Relaxed structures: Hf5C3Sn2

One point defect at a time was put into Hf5C3Sn2: C vacancy (site 1 of 2); Sn-on-Hf antisite (site 2 of 3). The perfect cell has 30 atoms. Its lattice was held, and the atoms relaxed.

Hf5C3Sn2 (P-1), relaxed in r2SCAN:
{"group": "P-1", "cell": {"a": 3.329, "b": 3.329, "c": 17.141, "alpha": 84.48, "beta": 84.48, "gamma": 60.03}, "sites": [["C", "1h", 0.5, 0.5, 0.5], ["C", "2i", 0.36, 0.3603, 0.9195], ["Hf", "1a", 0, 0, 0], ["Hf", "2i", 0.1901, 0.1908, 0.4286], ["Hf", "2i", 0.2844, 0.2835, 0.1484], ["Sn", "2i", 0.0959, 0.0964, 0.7118]]}

Hf5C3Sn2 (P-1), relaxed in PBEsol:
{"group": "P-1", "cell": {"a": 3.304, "b": 3.304, "c": 17.044, "alpha": 84.5, "beta": 84.5, "gamma": 60.04}, "sites": [["C", "1h", 0.5, 0.5, 0.5], ["C", "2i", 0.3601, 0.3599, 0.9198], ["Hf", "1a", 0, 0, 0], ["Hf", "2i", 0.1906, 0.1902, 0.4285], ["Hf", "2i", 0.2839, 0.2844, 0.1482], ["Sn", "2i", 0.0964, 0.0959, 0.7119]]}

A neutral C vacancy (site 1 of 2) in Hf5C3Sn2 (P-1), 30-atom cell, relaxed in r2SCAN:
{"group": "P-1", "cell": {"a": 5.765, "b": 5.767, "c": 17.144, "alpha": 93.19, "beta": 93.27, "gamma": 119.99}, "sites": [["C", "2i", 0.1398, 0.6399, 0.9194], ["C", "2i", 0.1937, 0.0271, 0.0805], ["C", "2i", 0.3333, 0.1669, 0.5], ["C", "2i", 0.4728, 0.3065, 0.9195], ["Hf", "1d", 0.5, 0, 0], ["Hf", "2i", 0.0242, 0.87, 0.5717], ["Hf", "2i", 0.1168, 0.9512, 0.8518], ["Hf", "2i", 0.1664, 0.3336, 0], ["Hf", "2i", 0.2175, 0.7173, 0.1482], ["Hf", "2i", 0.3226, 0.8228, 0.4281], ["Hf", "2i", 0.3695, 0.524, 0.5716], ["Hf", "2i", 0.451, 0.6171, 0.8518], ["Sn", "2i", 0.0707, 0.2433, 0.7116], ["Sn", "2i", 0.257, 0.4293, 0.2884], ["Sn", "2i", 0.3967, 0.8967, 0.7117]]}

A neutral C vacancy (site 1 of 2) in Hf5C3Sn2 (P-1), 30-atom cell, relaxed in PBEsol:
{"group": "P-1", "cell": {"a": 5.722, "b": 5.725, "c": 17.048, "alpha": 83.53, "beta": 86.72, "gamma": 60.02}, "sites": [["C", "2i", 0.1663, 0.8066, 0.0802], ["C", "2i", 0.1665, 0.6668, 0.5], ["C", "2i", 0.1666, 0.527, 0.9198], ["C", "2i", 0.4998, 0.14, 0.0802], ["Hf", "1e", 0.5, 0.5, 0], ["Hf", "2i", 0.1551, 0.3691, 0.4282], ["Hf", "2i", 0.1554, 0.976, 0.5716], ["Hf", "2i", 0.1657, 0.451, 0.1481], ["Hf", "2i", 0.1664, 0.8829, 0.852], ["Hf", "2i", 0.167, 0.1665, 0], ["Hf", "2i", 0.4997, 0.7831, 0.1481], ["Hf", "2i", 0.4998, 0.3218, 0.5719], ["Sn", "2i", 0.1708, 0.0707, 0.2883], ["Sn", "2i", 0.1712, 0.258, 0.7117], ["Sn", "2i", 0.5, 0.3984, 0.2882]]}

A neutral Sn-on-Hf antisite (site 2 of 3) in Hf5C3Sn2 (P-1), 30-atom cell, relaxed in r2SCAN:
30
Lattice="-4.9924 -2.8824 0.0028 -4.9939 2.8849 0.0014 1.6718 -0.9575 -17.0353" pbc="T T T"
Hf -4.991 -0.959 -17.002
Hf -1.657 -0.951 -17.004
Hf -3.317 1.924 -17
C -3.322 -1.92 -15.642
C -4.985 0.968 -15.642
C -1.66 0.967 -15.648
Hf -4.988 -2.877 -14.498
Hf -6.648 0.009 -14.498
Hf -3.323 0.001 -14.499
Sn -3.325 1.927 -12.162
Sn -4.987 -0.956 -12.138
Sn -1.66 -0.959 -12.139
Hf -6.693 -0.018 -9.793
Hf -3.325 0.049 -9.794
Hf 0.044 -0.02 -9.797
C -6.603 -1.946 -8.613
C -3.324 -1.861 -8.617
C -5.039 0.937 -8.618
Hf -4.989 -0.956 -7.357
Hf -1.66 -0.958 -7.358
Sn -8.319 -0.956 -7.263
Sn -3.327 -0.118 -4.842
Sn -6.551 0.063 -4.841
Sn -0.101 0.06 -4.843
Hf -3.33 1.922 -2.528
Hf -4.993 -0.962 -2.443
Hf -1.663 -0.961 -2.445
C -3.328 -1.928 -1.333
C -4.988 0.964 -1.333
C -1.67 0.964 -1.335

A neutral Sn-on-Hf antisite (site 2 of 3) in Hf5C3Sn2 (P-1), 30-atom cell, relaxed in PBEsol:
30
Lattice="-4.9556 -2.8611 0.0037 -4.9573 2.8642 0.0019 1.6621 -0.9492 -16.9399" pbc="T T T"
Hf -4.951 -0.95 -16.907
Hf -1.643 -0.944 -16.909
Hf -3.292 1.912 -16.906
C -3.295 -1.904 -15.559
C -4.946 0.962 -15.559
C -1.645 0.961 -15.565
Hf -4.949 -2.854 -14.418
Hf -6.597 0.01 -14.418
Hf -3.296 0.003 -14.42
Sn -1.646 -0.952 -12.073
Sn -4.948 -0.947 -12.071
Sn -3.3 1.915 -12.095
Hf -6.639 -0.016 -9.736
Hf -3.298 0.046 -9.739
Hf 0.042 -0.017 -9.742
C -6.555 -1.93 -8.562
C -3.298 -1.849 -8.567
C -4.998 0.932 -8.567
Hf -4.95 -0.948 -7.309
Hf -1.646 -0.95 -7.311
Sn -8.256 -0.948 -7.222
Sn -3.302 -0.096 -4.814
Sn -6.52 0.053 -4.812
Sn -0.082 0.05 -4.816
Hf -3.306 1.908 -2.507
Hf -4.956 -0.954 -2.431
Hf -1.651 -0.954 -2.433
C -3.304 -1.913 -1.32
C -4.953 0.957 -1.32
C -1.657 0.957 -1.322
